Relaxed structures from a DFT study of an O vacancy near the interface of amorphous HfO2 on amorphous InGaZnO4

They can include metastable forms and reference structures, such as a clean host or a free molecule. Learned potentials proposed many of the starting structures, and made any amorphous part.

A reaction's end (Ga20HHf40In20O159Zn20, charge +1), relaxed in r2SCAN:
260
Lattice="11 0 0 0 11 0 0 0 26.3517" pbc="T T T"
O 7.902 1.012 0.06
O 6.084 8.36 0.099
In 1.748 9.274 0.261
O 4.417 5.681 0.446
O 5.2 0.064 0.473
Ga 0.883 4.321 0.725
O 3.472 8.237 0.682
In 9.551 2.144 0.899
O 10.372 5.561 0.877
Zn 5.256 2.003 1.016
O 0.231 7.929 1.127
O 7.631 9.759 1.533
Zn 6.999 7.483 1.604
O 7.198 5.408 1.696
In 4.866 9.554 1.837
In 1.894 1.03 1.907
In 9.709 9.557 1.86
O 0.762 10.275 1.85
O 0.765 2.833 1.991
O 1.857 5.36 1.985
Zn 7.287 0.583 2.071
O 3.669 2.146 2.195
Ga 9.011 5.497 2.245
In 3.662 6.585 2.22
O 8.811 7.447 2.292
O 6.641 2.41 2.367
Ga 0.679 6.763 2.495
O 9.281 0.823 2.628
O 9.237 3.645 2.653
O 5.386 7.737 2.786
O 3.216 10.437 2.83
Zn 2.964 3.756 2.919
Zn 6.201 4.204 2.922
O 2.009 7.824 3.145
O 5.858 10.855 3.405
O 4.511 4.886 3.471
O 10.471 5.924 3.643
Ga 1.626 9.616 3.581
Zn 4.241 0.928 3.712
In 0.12 3.842 3.792
Zn 8.143 2.459 3.86
O 10.352 9.297 3.926
O 1.233 0.635 4.081
O 7.681 6.017 4.53
In 9.141 7.619 4.514
In 10.197 0.393 4.578
O 2.006 4.023 4.599
In 5.818 7.223 4.766
Ga 6.844 10.41 4.864
O 6.763 3.323 5.01
O 3.708 6.863 4.96
O 7.317 8.686 4.998
O 8.167 0.73 5.215
O 10.214 2.647 5.2
O 3.743 1.749 5.374
O 2.081 9.467 5.439
In 3.66 4.849 5.554
Ga 7.272 4.846 5.892
In 2.024 0.662 6.078
Zn 5.415 2.215 6.053
Ga 3.022 8.053 6.134
O 5.978 0.133 6.344
O 5.653 5.644 6.333
O 9.939 7.55 6.464
O 10.967 10.764 6.469
O 4.764 8.535 6.739
Zn 0.411 8.826 6.756
Ga 10.647 3.09 6.939
Ga 7.715 1.043 7.078
O 0.081 4.801 7.437
O 8.341 4.953 7.394
O 1.835 7.469 7.394
Ga 4.866 10.21 7.497
O 1.008 1.956 7.603
O 3.291 4.535 7.577
Ga 9.779 6.141 7.581
O 9.186 2.216 7.744
O 6.447 2.331 7.679
Zn 5.557 7.014 7.726
O 3.13 10.791 7.718
O 8.429 10.641 8.042
Zn 1.749 5.654 8.077
In 10.39 0.414 8.381
O 7.181 7.347 8.698
O 0.602 9.577 8.824
In 7.81 3.514 8.9
O 5.703 10.509 9.091
Zn 2.006 2.313 9.181
Ga 4.2 4.592 9.252
O 4.504 6.499 9.265
O 10.249 6.728 9.325
In 7.529 9.271 9.267
Ga 2.367 10.061 9.266
Zn 5.46 1.486 9.478
O 3.908 2.756 9.609
O 6.095 4.529 10.013
O 3.636 8.97 10.014
O 2.389 5.476 10.091
Ga 10.891 8.39 10.064
O 7.192 1.978 10.213
O 2.165 0.523 10.321
O 10.147 0.951 10.331
In 6.296 6.67 10.545
O 8.992 4.023 10.604
Ga 3.142 7.212 10.55
O 9.261 9.095 10.583
Ga 9.603 5.749 10.763
O 1.317 2.842 10.945
O 1.379 7.969 11.085
O 6.458 8.855 11.106
Ga 4.9 9.96 11.102
In 8.392 0.728 11.304
O 5.03 0.797 11.386
Zn 0.636 0.6 11.552
In 3.318 1.931 11.649
Zn 6.765 3.399 11.625
Ga 1.659 4.515 11.577
O 8.15 6.502 11.596
O 10.982 5.311 11.905
O 4.534 6.796 11.904
O 3.362 4.011 12.258
In 9.856 3.33 12.49
In 8.566 8.498 12.519
O 0.221 9.977 12.59
O 7.887 2.219 12.8
O 4.194 9.535 12.784
Ga 4.411 5.291 12.944
Ga 1.038 8.377 12.98
O 8.095 10.567 12.98
O 10.657 1.535 13.066
O 6.146 4.519 13.151
O 2.496 1.126 13.393
O 2.005 6.721 13.427
O 10.354 7.55 13.388
Zn 5.471 8.333 13.448
Zn 7.676 5.889 13.617
O 0.901 3.906 13.673
O 7.177 7.7 13.822
O 9.22 4.75 13.942
Zn 10.105 10.799 13.899
Hf 0.189 5.8 14.139
Zn 3.231 10.423 14.168
Hf 7.215 1.05 14.456
Hf 1.17 2.106 14.53
H 5.18 2.176 14.715
O 1.873 8.894 14.733
O 4.332 5.546 14.775
Hf 3.032 7.168 15.244
Hf 5.808 4.122 15.312
O 4.712 8.342 15.306
O 8.693 0.122 15.378
O 0.49 0.285 15.521
O 7.502 2.793 15.457
O 5.905 0.014 15.637
O 10.34 2.642 15.612
O 1.628 5.768 15.761
O 7.142 5.42 15.939
O 10.158 5.969 15.936
O 2.458 2.581 15.997
Hf 9.104 4.243 16.084
O 3.208 10.851 16.091
Hf 4.461 1.358 16.57
Hf 9.871 1.002 16.667
Hf 1.378 9.755 16.723
Hf 5.863 9.103 16.766
O 4.926 3.474 16.919
O 7.602 8.212 16.881
O 2.467 7.863 17.138
O 10.854 8.233 17.114
Hf 0.63 6.372 17.416
O 0.061 4.179 17.505
Hf 1.929 3.346 17.768
O 5.203 7.424 17.811
O 8.493 4.616 17.916
Hf 6.956 6.208 17.935
O 10.589 10.571 17.874
O 5.855 1.314 18.046
Hf 9.139 8.78 18.149
O 9.285 1.958 18.302
O 3.449 2.065 18.399
O 2.29 10.213 18.402
O 8.071 10.465 18.537
O 2.208 5.225 18.59
O 5.148 9.845 18.57
O 0.977 2.002 18.852
O 5.949 4.985 19.044
Hf 3.592 8.422 19.005
Hf 5.297 3.093 19.099
O 8.233 7.193 19.149
Hf 9.951 3.737 19.226
O 10.632 6.029 19.268
Hf 9.72 0.402 19.719
O 1.662 7.776 19.701
Hf 6.345 0.185 19.792
Hf 2.584 0.729 19.788
O 10.011 9.001 19.992
O 6.895 2.399 20.164
O 4.618 1.189 20.45
Hf 1.417 5.805 20.399
O 8.688 4.696 20.467
O 4.255 7.389 20.597
O 3.077 9.834 20.646
O 0.578 0.134 20.688
O 0.493 4.039 20.715
O 9.73 2.198 20.772
O 4.327 3.823 20.773
Hf 9.279 6.582 20.891
O 8.15 0.114 20.961
Hf 0.801 9.085 21.083
O 2.338 2.004 21.425
O 6.024 9.825 21.461
Hf 7.607 3.484 21.705
Hf 4.592 5.664 21.738
O 0.15 6.996 21.741
O 7.967 7.754 21.845
Hf 0.436 2.253 21.875
O 6.528 5.194 22.117
O 2.502 5.856 22.071
Hf 4.188 2.287 22.332
Hf 4.212 9.2 22.298
Hf 7.956 9.698 22.409
O 2.107 8.635 22.627
O 10.115 9.498 22.596
O 8.945 5.528 22.826
O 4.06 0.177 22.86
O 6.207 2.416 22.882
O 5.085 7.332 23.1
O 4.153 4.243 23.247
O 8.746 2.837 23.268
O 0.625 0.798 23.457
O 0.44 3.384 23.528
Hf 7.264 6.656 23.528
Hf 1.524 6.936 23.515
O 8.536 0.051 24.024
O 7.275 8.688 24.106
O 3.299 2.075 24.314
Hf 9.701 4.373 24.361
Hf 10.429 10.392 24.394
O 3.993 9.226 24.525
O 6.142 0.27 24.568
Hf 7.339 1.951 24.583
O 0.079 5.99 24.61
O 2.958 6.316 24.735
Hf 4.144 0.206 24.901
O 5.906 5.77 24.855
O 0.625 8.587 24.908
Hf 1.225 2.028 25.008
Hf 4.024 4.301 25.226
O 8.495 6.293 25.226
Hf 4.611 7.377 25.336
O 8.254 3.561 25.627
O 5.589 3.028 25.744
Hf 7.29 9.983 25.787
O 10.814 0.777 25.93
O 10.766 3.308 25.925
Hf 10.144 7.237 25.891
O 9.313 9.216 25.918
O 2.279 3.655 26.031
O 2.393 0.345 26.119
Zn 6.878 4.803 26.249

A reaction's end (Ga20HHf40In20O159Zn20, charge +1), relaxed in r2SCAN:
260
Lattice="11 0 0 0 11 0 0 0 26.3517" pbc="T T T"
O 7.846 1.038 0.058
O 6.038 8.388 0.115
In 1.721 9.309 0.233
O 4.369 5.708 0.445
O 5.171 0.074 0.451
Ga 0.862 4.341 0.724
O 3.432 8.263 0.678
In 9.496 2.184 0.891
O 10.361 5.59 0.888
Zn 5.235 2.013 1.002
O 0.222 7.957 1.115
O 7.617 9.777 1.539
Zn 6.989 7.527 1.616
O 7.18 5.445 1.715
In 4.839 9.566 1.825
O 0.747 10.298 1.84
In 1.881 1.046 1.906
In 9.698 9.582 1.859
O 0.757 2.849 1.986
O 1.842 5.369 1.988
Zn 7.269 0.596 2.076
O 3.66 2.153 2.189
In 3.647 6.597 2.234
O 6.637 2.426 2.338
Ga 8.993 5.522 2.261
O 8.808 7.475 2.291
Ga 0.664 6.778 2.476
O 9.265 0.855 2.63
O 9.229 3.669 2.656
O 5.367 7.756 2.795
O 3.207 10.449 2.827
Zn 2.95 3.77 2.896
Zn 6.199 4.203 2.908
O 1.996 7.83 3.14
O 5.851 10.866 3.399
O 4.511 4.87 3.458
O 10.469 5.943 3.643
Ga 1.622 9.62 3.577
Zn 4.236 0.943 3.709
Zn 8.158 2.451 3.847
In 0.118 3.86 3.791
O 10.361 9.311 3.919
O 1.253 0.625 4.088
O 7.702 6.008 4.516
In 9.154 7.627 4.515
In 10.221 0.4 4.584
O 2.008 4.003 4.591
In 5.82 7.204 4.761
Ga 6.862 10.398 4.834
O 3.701 6.814 4.942
O 6.788 3.288 5.012
O 7.326 8.673 4.981
O 8.199 0.696 5.217
O 10.233 2.636 5.193
O 3.77 1.75 5.388
O 2.094 9.435 5.438
In 3.682 4.796 5.544
Ga 7.304 4.824 5.87
In 2.062 0.632 6.083
Zn 5.46 2.171 6.068
Ga 3.035 8.009 6.119
O 6.014 0.105 6.325
O 5.68 5.611 6.309
O 9.968 7.543 6.46
O 0.001 10.757 6.479
O 4.803 8.469 6.694
Zn 0.446 8.815 6.75
Ga 10.688 3.062 6.932
Ga 7.783 0.991 7.079
O 0.131 4.778 7.395
O 8.387 4.909 7.363
O 1.873 7.436 7.409
Ga 9.82 6.105 7.546
Ga 4.928 10.139 7.459
O 1.055 1.935 7.611
O 3.336 4.47 7.572
O 6.509 2.263 7.695
Zn 5.61 6.968 7.714
O 3.196 10.73 7.693
O 9.24 2.18 7.751
Zn 1.8 5.602 8.068
O 8.508 10.624 8.087
In 10.466 0.41 8.413
O 7.243 7.273 8.687
O 0.676 9.566 8.826
In 7.851 3.483 8.899
O 5.8 10.399 9.032
Zn 2.097 2.274 9.168
Ga 4.262 4.518 9.248
O 4.567 6.429 9.237
In 7.615 9.191 9.248
O 10.311 6.687 9.286
Ga 2.457 10.013 9.253
Zn 5.563 1.369 9.426
O 4.004 2.666 9.564
O 6.16 4.469 10.012
Ga 10.967 8.331 10.015
O 3.706 8.905 10.012
O 2.455 5.378 10.079
O 2.281 0.489 10.289
O 7.246 1.951 10.256
O 10.213 0.954 10.381
O 9.128 3.968 10.519
In 6.378 6.593 10.547
Ga 3.214 7.128 10.492
O 9.359 9.044 10.586
Ga 9.694 5.699 10.729
O 1.369 2.753 10.953
O 1.445 7.854 11.028
O 6.575 8.792 11.111
Ga 4.976 9.827 11.138
In 8.418 0.613 11.259
O 5.164 0.654 11.319
Zn 0.756 0.656 11.527
In 3.501 1.832 11.597
Ga 1.76 4.416 11.603
O 8.242 6.413 11.591
Zn 6.793 3.284 11.681
O 0.059 5.254 11.884
O 4.589 6.739 11.851
O 3.544 3.919 12.117
In 9.983 3.236 12.363
In 8.625 8.416 12.522
O 0.598 10.008 12.583
O 8.082 2.157 12.816
O 4.28 9.408 12.817
Ga 4.499 5.235 12.868
Ga 1.155 8.313 12.896
O 8.428 10.506 12.978
O 6.213 4.46 13.135
O 10.88 1.571 13.201
O 10.468 7.539 13.349
O 2.771 1.066 13.39
O 2.054 6.763 13.51
Zn 5.577 8.27 13.544
O 1.245 3.973 13.553
Zn 7.797 5.747 13.652
O 7.263 7.571 13.809
O 9.421 4.593 13.943
Zn 10.526 10.688 13.947
Hf 0.242 5.739 14.113
Zn 3.298 10.342 14.187
Hf 1.485 2.181 14.429
Hf 7.81 0.944 14.495
O 4.265 5.496 14.7
O 1.937 8.936 14.884
H 5.625 10.791 15.141
Hf 5.688 4.213 15.32
Hf 2.995 7.125 15.334
O 4.715 8.175 15.342
O 6.561 10.485 15.26
O 9.289 10.93 15.393
O 0.9 0.373 15.64
O 8.574 2.352 15.723
O 7.323 5.2 15.686
O 2.868 2.736 15.859
O 0.164 2.888 15.879
O 1.632 5.626 15.854
O 10.191 6.025 15.877
O 4.184 10.841 15.916
Hf 9.181 4.29 16.167
Hf 4.476 1.629 16.64
Hf 10.207 1.247 16.683
Hf 5.745 9.075 16.816
Hf 1.154 9.646 16.771
O 7.442 8.077 16.969
O 5.248 3.902 17.176
O 2.307 7.807 17.193
O 10.693 8.219 17.155
Hf 1.723 3.419 17.455
Hf 0.541 6.393 17.461
O 10.815 4.335 17.664
O 5.021 7.399 17.849
O 8.27 4.649 17.941
O 10.449 10.57 17.869
O 5.803 1.404 18.071
Hf 6.786 6.172 18.104
Hf 8.972 8.784 18.174
O 2.365 10.296 18.169
O 9.282 1.982 18.336
O 0.949 1.861 18.39
O 3.38 2.384 18.364
O 2.042 5.19 18.573
O 5.111 9.831 18.637
O 7.905 10.432 18.589
Hf 3.487 8.475 19.02
Hf 5.208 3.229 19.204
O 8.053 7.205 19.228
Hf 9.742 3.797 19.322
O 10.515 6.13 19.333
O 5.776 5.253 19.533
Hf 2.491 0.823 19.644
Hf 9.578 0.433 19.676
O 1.581 7.805 19.708
Hf 6.241 0.209 19.807
O 9.903 8.935 20.004
O 6.821 2.507 20.194
O 4.508 1.266 20.375
Hf 1.314 5.789 20.396
O 8.553 4.793 20.54
O 0.474 0.184 20.555
O 2.919 9.938 20.572
O 0.389 4.013 20.669
O 4.197 7.574 20.66
O 9.631 2.217 20.803
O 4.145 3.845 20.815
Hf 9.209 6.688 20.945
O 8.044 0.169 20.969
Hf 0.714 9.14 21.076
O 2.218 2.01 21.324
O 5.933 9.9 21.488
Hf 4.596 5.721 21.624
Hf 7.498 3.537 21.777
O 0.102 7.016 21.776
Hf 0.342 2.246 21.884
O 7.864 7.825 21.881
O 2.484 5.927 22.007
O 6.457 5.22 22.239
Hf 4.07 2.326 22.321
Hf 4.116 9.216 22.266
Hf 7.853 9.772 22.434
O 2.034 8.687 22.598
O 10.051 9.558 22.567
O 3.966 0.212 22.83
O 6.098 2.428 22.882
O 8.899 5.61 22.868
O 5.033 7.379 23.099
O 4.098 4.296 23.224
O 8.644 2.895 23.318
O 0.577 0.814 23.439
O 0.36 3.405 23.515
Hf 1.485 6.967 23.488
Hf 7.204 6.71 23.566
O 8.485 0.081 24.033
O 7.216 8.733 24.137
O 3.216 2.108 24.276
Hf 9.644 4.418 24.389
Hf 10.37 10.415 24.391
O 6.09 0.288 24.544
O 3.918 9.26 24.511
Hf 7.233 2.005 24.62
O 0.045 6.02 24.608
O 2.913 6.344 24.722
Hf 4.09 0.237 24.865
O 5.854 5.812 24.878
O 0.583 8.617 24.888
Hf 1.171 2.059 25.002
Hf 3.984 4.347 25.194
O 8.45 6.319 25.273
Hf 4.552 7.415 25.335
O 5.535 3.026 25.707
O 8.211 3.593 25.683
Hf 7.24 10.018 25.797
O 10.76 0.806 25.913
O 10.727 3.341 25.926
Hf 10.119 7.267 25.895
O 9.277 9.241 25.916
O 2.24 3.681 26.006
O 2.354 0.387 26.104
Zn 6.865 4.888 26.26

A reaction's end (Ga20HHf40In20O159Zn20, charge +1), relaxed in HSE06:
260
Lattice="11 0 0 0 11 0 0 0 26.3517" pbc="T T T"
O 7.925 1.035 0.062
O 6.085 8.38 0.101
In 1.739 9.284 0.271
O 4.399 5.707 0.44
O 5.203 0.074 0.489
Ga 0.871 4.313 0.727
O 3.463 8.258 0.677
In 9.583 2.109 0.917
O 10.381 5.569 0.868
Zn 5.247 2.011 1.033
O 0.213 7.94 1.132
O 7.669 9.767 1.514
Zn 6.99 7.461 1.592
O 7.2 5.393 1.686
In 4.864 9.554 1.829
In 1.895 1.022 1.919
In 9.714 9.528 1.872
O 0.759 10.272 1.862
O 0.772 2.826 1.997
O 1.854 5.361 1.974
Zn 7.29 0.579 2.066
O 3.653 2.14 2.211
Ga 9.014 5.488 2.227
In 3.651 6.594 2.206
O 8.798 7.431 2.299
O 6.624 2.398 2.398
Ga 0.671 6.756 2.482
O 9.248 3.643 2.641
O 9.278 0.838 2.651
O 5.375 7.736 2.771
O 3.22 10.43 2.82
Zn 2.961 3.764 2.916
Zn 6.208 4.205 2.939
O 2.002 7.818 3.126
O 5.868 10.829 3.405
O 4.505 4.899 3.467
O 10.472 5.913 3.628
Ga 1.647 9.611 3.573
Zn 4.251 0.915 3.71
In 0.118 3.84 3.792
Zn 8.153 2.452 3.859
O 10.31 9.286 3.927
O 1.228 0.613 4.087
O 7.671 6.006 4.532
In 9.121 7.603 4.512
In 10.197 0.371 4.58
O 2.002 4.038 4.592
In 5.816 7.209 4.74
Ga 6.847 10.394 4.87
O 6.773 3.319 5.021
O 3.716 6.887 4.954
O 7.299 8.665 4.993
O 8.175 0.702 5.229
O 10.225 2.64 5.193
O 3.75 1.703 5.385
O 2.077 9.46 5.426
In 3.641 4.888 5.535
Ga 7.261 4.846 5.899
In 2.023 0.641 6.074
Zn 5.425 2.199 6.054
Ga 3.027 8.065 6.135
O 5.986 0.117 6.348
O 5.649 5.659 6.315
O 9.93 7.513 6.451
O 10.964 10.745 6.469
Zn 0.398 8.801 6.742
O 4.75 8.541 6.753
Ga 10.649 3.065 6.935
Ga 7.718 1.024 7.084
O 0.073 4.777 7.433
O 8.328 4.94 7.404
O 1.826 7.452 7.36
O 3.309 4.548 7.55
Ga 4.863 10.212 7.501
O 1.008 1.934 7.589
Ga 9.775 6.114 7.579
O 9.191 2.201 7.748
O 6.46 2.311 7.685
Zn 5.552 7.021 7.721
O 3.12 10.771 7.714
Zn 1.748 5.641 8.056
O 8.424 10.629 8.057
In 10.383 0.387 8.373
O 7.16 7.365 8.708
O 0.599 9.556 8.825
In 7.813 3.494 8.902
O 5.699 10.505 9.091
Zn 2.016 2.286 9.167
Ga 4.21 4.593 9.229
O 4.501 6.494 9.263
O 10.232 6.699 9.327
In 7.522 9.274 9.284
Ga 2.357 10.054 9.264
Zn 5.461 1.483 9.493
O 3.908 2.77 9.6
O 6.102 4.536 9.993
O 3.619 8.971 10.027
O 2.381 5.484 10.066
Ga 10.887 8.361 10.054
O 7.192 1.979 10.228
O 2.159 0.519 10.31
O 10.141 0.909 10.316
In 6.286 6.675 10.537
Ga 3.141 7.207 10.548
O 8.97 4.01 10.634
O 9.26 9.055 10.578
Ga 9.584 5.736 10.774
O 1.326 2.838 10.926
O 1.37 7.955 11.081
O 6.445 8.857 11.103
Ga 4.888 9.96 11.106
In 8.412 0.769 11.323
O 4.991 0.799 11.375
Zn 0.632 0.596 11.546
Ga 1.651 4.518 11.528
In 3.3 1.945 11.642
Zn 6.787 3.432 11.621
O 8.13 6.495 11.591
O 10.979 5.295 11.899
O 4.525 6.784 11.89
O 3.331 4.021 12.257
In 9.852 3.347 12.53
In 8.568 8.501 12.506
O 0.232 9.98 12.599
O 7.885 2.232 12.813
O 4.207 9.548 12.795
Ga 4.392 5.292 12.942
Ga 1.028 8.374 12.974
O 8.108 10.576 12.965
O 10.647 1.545 13.055
O 6.129 4.526 13.155
O 2.483 1.145 13.383
O 1.997 6.735 13.434
O 10.348 7.548 13.372
Zn 5.485 8.359 13.468
Zn 7.661 5.906 13.617
O 0.863 3.905 13.7
O 7.194 7.725 13.814
O 9.209 4.769 13.946
Zn 10.106 10.806 13.897
Hf 0.193 5.806 14.139
Zn 3.211 10.438 14.157
Hf 7.211 1.058 14.46
Hf 1.158 2.106 14.536
H 5.179 2.174 14.704
O 1.869 8.899 14.739
O 4.325 5.554 14.77
Hf 3.03 7.185 15.247
Hf 5.795 4.125 15.31
O 4.72 8.34 15.318
O 8.684 0.128 15.376
O 0.478 0.289 15.522
O 7.488 2.799 15.458
O 5.903 0.022 15.643
O 10.319 2.637 15.614
O 1.631 5.787 15.759
O 7.135 5.415 15.943
O 10.167 5.961 15.935
O 2.441 2.579 16.004
Hf 9.094 4.246 16.076
O 3.198 10.864 16.086
Hf 4.464 1.355 16.583
Hf 9.862 0.997 16.669
Hf 1.389 9.759 16.728
Hf 5.871 9.1 16.779
O 4.912 3.454 16.904
O 7.612 8.211 16.895
O 2.477 7.876 17.142
O 10.86 8.23 17.125
Hf 0.627 6.364 17.413
O 0.074 4.177 17.509
Hf 1.937 3.348 17.775
O 5.222 7.435 17.823
O 8.515 4.628 17.91
Hf 6.975 6.213 17.936
O 10.597 10.572 17.867
O 5.861 1.318 18.058
Hf 9.151 8.783 18.156
O 9.3 1.954 18.305
O 3.458 2.068 18.404
O 2.302 10.216 18.409
O 8.082 10.468 18.537
O 2.203 5.232 18.589
O 5.152 9.853 18.568
O 0.997 2.013 18.868
O 5.96 4.968 18.997
Hf 3.596 8.43 19.016
Hf 5.303 3.089 19.105
Hf 9.964 3.727 19.225
O 8.251 7.199 19.161
O 10.638 6.032 19.276
Hf 9.732 0.391 19.722
O 1.668 7.784 19.709
Hf 6.353 0.192 19.797
Hf 2.592 0.735 19.795
O 10.022 9.051 19.991
O 6.894 2.404 20.183
Hf 1.415 5.814 20.396
O 4.623 1.195 20.456
O 8.692 4.682 20.459
O 4.25 7.383 20.603
O 0.6 0.141 20.695
O 0.492 4.047 20.722
O 3.088 9.837 20.651
O 9.76 2.186 20.761
O 4.355 3.836 20.784
Hf 9.279 6.561 20.895
O 8.154 0.113 20.959
Hf 0.809 9.092 21.085
O 2.351 2.013 21.431
O 6.035 9.827 21.463
Hf 7.598 3.507 21.717
O 0.148 7.005 21.735
Hf 4.58 5.675 21.766
Hf 0.447 2.255 21.874
O 7.992 7.752 21.857
O 6.522 5.218 22.117
O 2.491 5.856 22.074
Hf 4.196 2.292 22.338
Hf 4.221 9.213 22.304
Hf 7.965 9.698 22.405
O 2.111 8.64 22.627
O 10.123 9.506 22.601
O 8.928 5.505 22.817
O 4.08 0.188 22.871
O 6.215 2.438 22.903
O 5.085 7.347 23.104
O 8.762 2.827 23.245
O 4.146 4.243 23.255
O 0.625 0.804 23.462
O 0.441 3.377 23.538
Hf 7.263 6.666 23.532
Hf 1.526 6.945 23.511
O 8.539 0.054 24.026
O 7.274 8.702 24.1
O 3.297 2.072 24.323
Hf 9.704 4.37 24.349
Hf 10.435 10.393 24.395
O 4.003 9.239 24.52
O 6.149 0.288 24.592
Hf 7.368 1.948 24.57
O 0.08 5.994 24.595
O 2.963 6.33 24.726
Hf 4.151 0.214 24.912
O 5.903 5.796 24.861
O 0.637 8.593 24.917
Hf 1.227 2.03 25.009
Hf 4.006 4.322 25.23
O 8.509 6.317 25.207
Hf 4.61 7.395 25.338
O 8.231 3.584 25.569
O 5.56 3.066 25.782
Hf 7.308 9.99 25.784
O 10.829 0.769 25.933
O 10.745 3.296 25.936
Hf 10.151 7.242 25.877
O 9.323 9.214 25.897
O 2.261 3.664 26.023
O 2.398 0.34 26.133
Zn 6.846 4.775 26.246
